Relaxed point defects in RuMg3I8 (P2/m)

Each is one defect in a periodic cell, named by the atoms that it adds and removes. Nearby atoms may have rearranged, and its site needn't be the most stable one. Unless it was free, the lattice is the bulk crystal's, which may come from another functional.

Li in place of one Mg atom (I32LiMg11Ru4, atomic moments summing to 0.9 μB), loosely relaxed in r2SCAN+rVV10:
48
Lattice="0.0262 8.1832 -6.7671 0.0262 -8.1832 -6.7671 -14.1892 0 0.0301" pbc="T T T"
I -11.956 -0.012 -11.873
I -4.61 -0.005 -11.868
I -8.196 2.045 -11.818
I -9.493 -4.078 -8.422
I -2.18 -4.091 -8.399
I -5.868 -2.048 -8.428
I -9.494 -0.004 -8.407
I -2.171 0.001 -8.385
I -5.862 2.047 -8.426
I -9.495 4.096 -8.408
I -2.17 4.093 -8.386
I -5.868 6.141 -8.428
I -13.14 -6.135 -8.192
I -13.108 -2.045 -8.224
I -13.112 2.047 -8.209
I -13.107 6.14 -8.225
Mg -7.142 -8.147 -6.76
Mg -3.515 -6.136 -6.796
Ru -14.156 -4.095 -6.754
Mg -7.144 -4.127 -6.759
Mg -3.507 -2.047 -6.798
Mg -7.084 -0.009 -6.75
Mg -3.497 2.047 -6.793
Mg -7.085 4.101 -6.752
Mg -3.506 6.141 -6.799
Li -10.6 -6.142 -6.675
Mg -10.628 -2.111 -6.705
Ru -14.154 -0.008 -6.742
Mg -10.631 2.046 -6.715
Ru -14.153 4.103 -6.743
Mg -10.628 6.203 -6.706
I -1.019 -6.137 -5.31
I -1.018 -2.044 -5.302
I -1.004 2.047 -5.309
I -1.017 6.138 -5.304
I -11.982 -4.079 -5.105
I -4.636 -4.085 -5.101
I -8.261 -2.044 -5.056
I -11.953 0.002 -5.133
I -4.636 0.002 -5.084
I -8.264 2.046 -5.064
I -11.952 4.092 -5.133
I -4.637 4.093 -5.085
I -8.26 6.134 -5.056
I -9.519 -0.012 -1.655
I -5.887 2.047 -1.683
I -2.207 0.003 -1.633
Ru -14.182 0.006 0.012

Li in place of one Mg atom (I64LiMg23Ru8, charge -1), relaxed in r2SCAN+rVV10:
96
Lattice="0.0525 8.1832 -13.5342 -0.0525 8.1832 13.5342 14.1892 8.1832 -0.0301" pbc="T T T"
Ru 0.058 8.183 -13.518
I 4.707 8.185 -8.451
I 8.32 10.23 -8.467
I 8.32 14.321 -8.464
I 4.708 12.28 -8.446
I 12.015 12.276 -8.412
I 12.016 16.369 -8.411
I 1.079 6.138 -8.246
I 1.076 10.228 -8.238
Ru 0.027 4.096 -6.767
Ru 0.027 8.179 -6.767
Mg 7.121 12.275 -6.783
Mg 10.708 14.321 -6.819
Mg 7.121 16.367 -6.777
Mg 10.708 18.413 -6.818
Mg 3.533 6.137 -6.746
Mg 3.535 10.231 -6.747
I 13.161 14.322 -5.319
I 13.166 18.412 -5.327
I 2.227 8.185 -5.153
I 2.226 12.274 -5.151
I 5.922 10.229 -5.102
I 9.535 12.271 -5.12
I 5.922 14.32 -5.099
I 9.535 16.365 -5.113
I 4.68 4.092 -1.696
I 8.287 6.132 -1.674
I 4.675 8.184 -1.688
I 8.286 10.232 -1.676
I 4.68 12.273 -1.699
I 8.318 14.298 -1.705
I 4.63 16.367 -1.708
I 11.992 16.366 -1.664
I 8.318 18.436 -1.704
I 11.987 8.183 -1.625
I 11.984 12.285 -1.633
I 11.983 20.45 -1.633
I 1.059 2.043 -1.455
I 1.054 6.133 -1.476
I 1.054 10.235 -1.478
I 1.059 14.322 -1.454
Mg 10.629 14.362 -0.05
Ru 0.001 4.091 -0.001
Mg 3.513 6.12 0.016
Mg 7.095 8.183 -0.016
Mg 3.513 10.246 0.015
Mg 10.677 10.246 -0.048
Ru 0 12.275 -0.001
Mg 7.095 12.359 -0.018
Mg 3.562 14.361 0.018
Li 7.093 16.368 -0.019
Ru 14.184 16.368 -0.047
Mg 3.56 18.371 0.019
Mg 10.628 18.371 -0.05
Mg 7.095 20.373 -0.015
Mg 10.677 22.486 -0.046
I 13.136 10.235 1.445
I 13.132 14.323 1.423
I 13.13 18.412 1.422
I 13.137 22.498 1.446
I 2.207 4.082 1.602
I 5.904 6.132 1.643
I 2.203 8.183 1.594
I 5.905 10.233 1.642
I 2.207 12.283 1.601
I 2.198 16.366 1.632
I 9.515 8.182 1.656
I 9.51 12.273 1.663
I 5.872 14.297 1.671
I 9.561 16.365 1.677
I 5.872 18.434 1.674
I 9.509 20.458 1.667
I 4.657 8.184 5.082
I 8.269 10.23 5.07
I 4.655 12.273 5.089
I 11.963 12.275 5.121
I 8.265 14.321 5.067
I 11.964 16.367 5.122
I 1.025 6.139 5.291
I 1.023 10.229 5.296
Mg 10.654 14.323 6.708
Mg 7.069 16.367 6.746
Mg 10.655 18.41 6.711
Ru -0.025 4.093 6.766
Mg 3.481 6.139 6.793
Ru -0.026 8.182 6.768
Mg 3.483 10.227 6.793
Mg 7.069 12.275 6.752
I 13.11 14.321 8.21
I 13.114 18.412 8.209
I 2.174 8.183 8.381
I 5.872 10.228 8.436
I 2.175 12.272 8.383
I 9.483 12.28 8.414
I 5.868 14.32 8.432
I 9.479 16.364 8.421
